Relaxed surfaces of TiNbMoN3 (R3c)

Miller indices refer to the conventional cell with roughly a = 5.1 Å, c = 16.4 Å. A slab's termination, or an adsorbate's site, needn't be the most stable one. Unless it was free, the lattice is the bulk crystal's, which may come from another functional.

A (11-23) slab (10 Mo, 30 N, 10 Nb and 10 Ti atoms), relaxed in r2SCAN with the first 19 atoms held:
60
Lattice="6.3401 0 0 1.9658 8.4212 0 0 0 26.1926" pbc="T T F"
N 6.284 4.427 11.02
N 6.956 7.288 11.011
Ti 4.374 4.899 11.947
Nb 3.733 2.089 11.953
Mo 5.051 7.701 11.956
N 1.82 2.509 12.884
N 2.484 5.372 12.892
N 3.114 8.148 12.933
Mo 6.255 1.5 13.098
Nb 6.903 4.309 13.095
Ti 7.544 7.119 13.088
N 4.318 0.446 13.303
N 4.99 3.307 13.294
N 5.654 6.075 13.254
Ti 2.409 0.918 14.23
Mo 3.085 3.72 14.24
Nb 3.733 6.529 14.236
N 0.518 1.391 15.175
N 1.82 6.949 15.167
Mo 6.933 7.308 7.723
N 5.068 7.708 8.325
N 4.331 4.922 8.444
N 3.655 2.1 8.494
N 1.4 5.7 8.556
Ti 3.289 6.649 8.649
N 1.998 8.377 8.554
Mo 1.835 1.057 8.725
Nb 2.531 3.84 8.657
N 0.69 2.823 8.812
Ti 4.406 0.519 9.565
Mo 5.118 3.256 9.555
Nb 5.742 5.992 9.574
N 2.512 0.916 10.629
N 3.093 3.715 10.641
N 3.808 6.506 10.605
Ti 1.176 2.641 10.836
Mo 1.886 5.505 10.814
Nb 2.526 8.298 10.791
N 5.623 1.646 10.957
N 1.137 4.191 15.252
Nb 4.918 0.335 15.388
Ti 5.572 3.106 15.398
N 3.622 2.084 15.515
Mo 6.233 5.984 15.465
N 4.324 4.892 15.596
N 4.935 7.755 15.607
Nb 1.746 2.604 16.543
Ti 2.416 5.332 16.528
Mo 3.029 8.156 16.603
Mo 4.263 1.984 17.47
Nb 4.965 4.719 17.547
Ti 5.515 7.638 17.544
N 6.162 2.903 17.585
N 5.418 0.191 17.717
N 3.085 3.74 17.663
N 6.734 5.939 17.68
N 2.339 0.972 17.913
N 3.743 6.516 17.871
Ti 0.532 1.258 18.596
Nb 1.933 6.943 18.587

A (10-14) slab (8 Mo, 24 N, 8 Nb and 8 Ti atoms), relaxed in r2SCAN with the first 16 atoms held:
48
Lattice="4.9927 0 0 0 8.0699 0 0 0 25.8693" pbc="T T F"
Nb 2.496 1.04 11.426
N 3.34 3.078 11.45
Nb 2.496 5.075 11.426
N 1.652 7.113 11.45
N 4.14 0.032 12.418
Mo 0 2.076 12.428
N 0.853 4.067 12.418
Mo 0 6.111 12.428
N 1.697 1.076 13.441
N 3.296 5.111 13.441
Ti 2.496 3.089 13.454
Ti 2.496 7.124 13.454
Nb 0 0.094 14.451
N 4.149 2.132 14.475
Nb 0 4.129 14.451
N 0.844 6.167 14.475
N 1.861 2.655 7.335
N 3.131 6.69 7.335
Ti 2.475 0.7 7.559
Ti 2.518 4.735 7.559
N 0.842 0.016 8.409
Nb 0.123 2.155 8.413
N 4.151 4.051 8.409
Nb 4.87 6.19 8.413
N 3.355 1.018 9.329
N 1.637 5.053 9.329
Mo 2.469 2.964 9.413
Mo 2.524 6.999 9.413
Ti 4.975 0.038 10.42
N 0.783 2.027 10.4
Ti 0.018 4.073 10.42
N 4.209 6.062 10.4
Mo 2.523 1.12 15.464
N 1.673 3.11 15.473
Mo 2.469 5.155 15.464
N 3.32 7.145 15.473
N 0.796 0.133 16.484
Ti 4.959 2.179 16.49
N 4.196 4.168 16.484
Ti 0.034 6.214 16.49
N 3.385 1.158 17.437
N 1.608 5.193 17.437
Nb 2.407 3.147 17.477
Nb 2.586 7.182 17.477
Mo 4.968 0.231 18.337
Mo 0.025 4.265 18.337
N 0.739 2.32 18.444
N 4.253 6.355 18.444
